Relaxed structures: Sr3Bi2

In Sr3Bi2, one Bi atom in 12 was replaced by As or Sb. All runs used one cell of 30 atoms, in which the atoms and the lattice relaxed.

Sr3Bi2 (R-3), relaxed in r2SCAN+D4:
{"group": "R-3", "cell": {"a": 9.904, "c": 21.209}, "sites": [["Bi", "18f", 0.0121, 0.3765, 0.5801], ["Sr", "3a", 0, 0, 0], ["Sr", "6c", 0, 0, 0.1799], ["Sr", "18f", 0.0061, 0.286, 0.4105]]}

As substituting for Bi in Sr3Bi2 (R-3), 1 in 12, relaxed in r2SCAN:
30
Lattice="-9.8698 0.0255 0.0022 4.957 -8.5631 -0.0083 -4.9305 -2.8257 14.1513" pbc="T T T"
Sr -2.13 -2.885 1.438
Sr -6.375 -5.223 1.61
Sr -6.288 -0.37 1.625
Bi 1.941 -8.298 1.831
Bi -3.179 -6.044 1.808
Bi -8.602 -2.721 1.811
Sr -0.006 -5.67 3.266
Sr -4.924 -8.546 3.792
Bi -1.726 -8.166 5.24
Bi -6.845 -5.945 5.242
Bi -1.263 -2.942 5.255
Sr 1.465 -9.012 5.433
Sr -3.578 -5.279 5.438
Sr -7.723 -2.773 5.454
Sr 0.008 -5.7 7.09
Sr -2.123 -8.595 8.738
Sr -11.308 -2.362 8.74
Sr -6.284 -6.066 8.765
Bi -8.568 -8.42 8.938
Bi -3.018 -5.427 8.936
Bi -8.12 -3.207 8.937
Sr -4.951 -2.861 10.377
Sr -9.805 -5.668 10.948
Bi -1.272 -8.632 12.309
As -6.635 -5.285 12.33
Bi -11.766 -3.056 12.313
Sr -7.64 -8.381 12.484
Sr -3.607 -6.132 12.476
Sr -8.432 -2.543 12.514
Sr -4.926 -2.835 14.123

As substituting for Bi in Sr3Bi2 (R-3), 1 in 12, relaxed in PBEsol:
30
Lattice="-9.7791 0.0236 0.0036 4.91 -8.4886 -0.009 -4.8878 -2.8019 13.8512" pbc="T T T"
Sr -2.133 -2.856 1.423
Sr -6.301 -5.162 1.587
Sr -6.224 -0.391 1.599
Bi 1.931 -8.213 1.802
Bi -3.147 -6.01 1.781
Bi -8.536 -2.696 1.787
Sr -0.004 -5.629 3.173
Sr -4.88 -8.466 3.737
Bi -1.718 -8.082 5.118
Bi -6.795 -5.911 5.13
Bi -1.241 -2.922 5.117
Sr 1.433 -8.953 5.31
Sr -3.557 -5.212 5.318
Sr -7.631 -2.757 5.324
Sr -9.773 -5.626 6.943
Sr -2.134 -8.514 8.555
Sr -6.224 -6.03 8.616
Sr -11.191 -2.321 8.553
Bi -8.045 -3.191 8.747
Bi -8.511 -8.346 8.758
Bi -2.977 -5.363 8.753
Sr -4.906 -2.834 10.131
Sr -9.711 -5.619 10.746
Bi -1.248 -8.56 12.038
As -6.58 -5.231 12.049
Bi -11.67 -3.044 12.043
Sr -7.548 -8.318 12.219
Sr -3.59 -6.095 12.209
Sr -8.362 -2.503 12.237
Sr -4.89 -2.819 13.822

As substituting for Bi in Sr3Bi2 (R-3), 1 in 12, relaxed in HSE06:
30
Lattice="-9.8693 0.0237 0.002 4.9552 -8.5627 -0.009 -4.9305 -2.8254 14.1347" pbc="T T T"
Sr -2.134 -2.883 1.438
Sr -6.371 -5.22 1.606
Sr -6.286 -0.375 1.622
Bi 1.943 -8.293 1.832
Bi -3.177 -6.048 1.809
Bi -8.605 -2.72 1.814
Sr -0.006 -5.67 3.26
Sr -4.925 -8.545 3.79
Bi -1.73 -8.162 5.229
Bi -6.849 -5.951 5.232
Bi -1.26 -2.943 5.242
Sr 1.459 -9.015 5.427
Sr -3.581 -5.274 5.434
Sr -7.719 -2.776 5.447
Sr 0.007 -5.699 7.081
Sr -2.13 -8.593 8.725
Sr -11.305 -2.36 8.727
Sr -6.285 -6.071 8.759
Bi -8.575 -8.421 8.93
Bi -3.016 -5.423 8.928
Bi -8.119 -3.211 8.928
Sr -4.95 -2.861 10.362
Sr -9.807 -5.67 10.936
Bi -1.268 -8.633 12.29
As -6.637 -5.284 12.31
Bi -11.768 -3.062 12.294
Sr -7.637 -8.386 12.471
Sr -3.611 -6.134 12.464
Sr -8.431 -2.541 12.5
Sr -4.924 -2.834 14.108

Sb substituting for Bi in Sr3Bi2 (R-3), 1 in 12, relaxed in r2SCAN:
30
Lattice="-9.9176 0.0086 0.0014 4.9663 -8.5944 -0.0019 -4.9583 -2.8572 14.1915" pbc="T T T"
Sr -6.409 -5.268 1.636
Sr -2.145 -2.913 1.597
Sr -6.321 -0.392 1.638
Bi 1.933 -8.33 1.843
Bi -3.208 -6.091 1.837
Bi -8.634 -2.753 1.837
Sr -0.001 -5.721 3.273
Sr -4.955 -8.588 3.82
Bi -1.741 -8.217 5.253
Bi -6.883 -5.985 5.256
Bi -1.284 -2.965 5.253
Sr 1.458 -9.046 5.454
Sr -3.597 -5.321 5.457
Sr -7.77 -2.803 5.457
Sr 0.003 -5.727 7.099
Sr -2.14 -8.64 8.742
Sr -11.37 -2.4 8.743
Sr -6.319 -6.117 8.759
Bi -8.624 -8.478 8.947
Bi -3.031 -5.46 8.946
Bi -8.171 -3.226 8.942
Sr -4.966 -2.867 10.377
Sr -9.893 -5.715 10.936
Bi -1.281 -8.689 12.347
Sb -6.693 -5.339 12.346
Bi -11.839 -3.112 12.349
Sr -3.573 -11.073 12.549
Sr -7.75 -8.511 12.545
Sr -3.525 -6.175 12.539
Sr -4.962 -2.865 14.182

Sb substituting for Bi in Sr3Bi2 (R-3), 1 in 12, relaxed in PBEsol:
30
Lattice="-9.8259 0.0088 0.0018 4.9205 -8.5155 -0.0023 -4.9129 -2.8304 13.8963" pbc="T T T"
Sr -6.333 -5.2 1.61
Sr -2.149 -2.881 1.568
Sr -6.255 -0.412 1.611
Bi 1.926 -8.239 1.814
Bi -3.173 -6.051 1.808
Bi -8.57 -2.724 1.809
Sr 0 -5.67 3.181
Sr -4.909 -8.507 3.764
Bi -1.731 -8.125 5.133
Bi -6.83 -5.945 5.139
Bi -1.256 -2.941 5.131
Sr 1.428 -8.983 5.333
Sr -3.572 -5.249 5.337
Sr -7.674 -2.783 5.335
Sr 0.003 -5.674 6.952
Sr -2.146 -8.555 8.567
Sr -6.253 -6.082 8.589
Sr -11.249 -2.357 8.566
Bi -8.562 -8.397 8.771
Bi -2.991 -5.395 8.769
Bi -8.09 -3.211 8.764
Sr -4.92 -2.841 10.138
Sr -9.801 -5.661 10.735
Bi -1.253 -8.611 12.081
Sb -6.636 -5.274 12.078
Bi -11.741 -3.095 12.082
Sr -3.546 -10.95 12.279
Sr -7.652 -8.435 12.278
Sr -3.511 -6.136 12.272
Sr -4.917 -2.84 13.887

Sb substituting for Bi in Sr3Bi2 (R-3), 1 in 12, relaxed in HSE06:
30
Lattice="-9.9173 0.0083 0.0013 4.9658 -8.594 -0.0021 -4.958 -2.8568 14.1721" pbc="T T T"
Sr -6.404 -5.263 1.634
Sr -2.151 -2.91 1.593
Sr -6.32 -0.399 1.636
Bi 1.936 -8.324 1.843
Bi -3.205 -6.096 1.837
Bi -8.639 -2.752 1.838
Sr -0.001 -5.721 3.265
Sr -4.955 -8.587 3.817
Bi -1.744 -8.211 5.242
Bi -6.886 -5.991 5.246
Bi -1.278 -2.966 5.242
Sr 1.453 -9.05 5.446
Sr -7.763 -2.806 5.45
Sr -3.598 -5.314 5.45
Sr 0.003 -5.727 7.09
Sr -2.147 -8.638 8.73
Sr -6.318 -6.122 8.748
Sr -11.364 -2.395 8.73
Bi -8.63 -8.477 8.938
Bi -3.027 -5.455 8.937
Bi -8.168 -3.231 8.933
Sr -4.965 -2.867 10.36
Sr -9.894 -5.715 10.923
Bi -1.276 -8.689 12.327
Sb -6.695 -5.334 12.326
Bi -11.842 -3.116 12.328
Sr -3.573 -11.068 12.531
Sr -7.744 -8.512 12.528
Sr -3.531 -6.178 12.523
Sr -4.961 -2.864 14.163
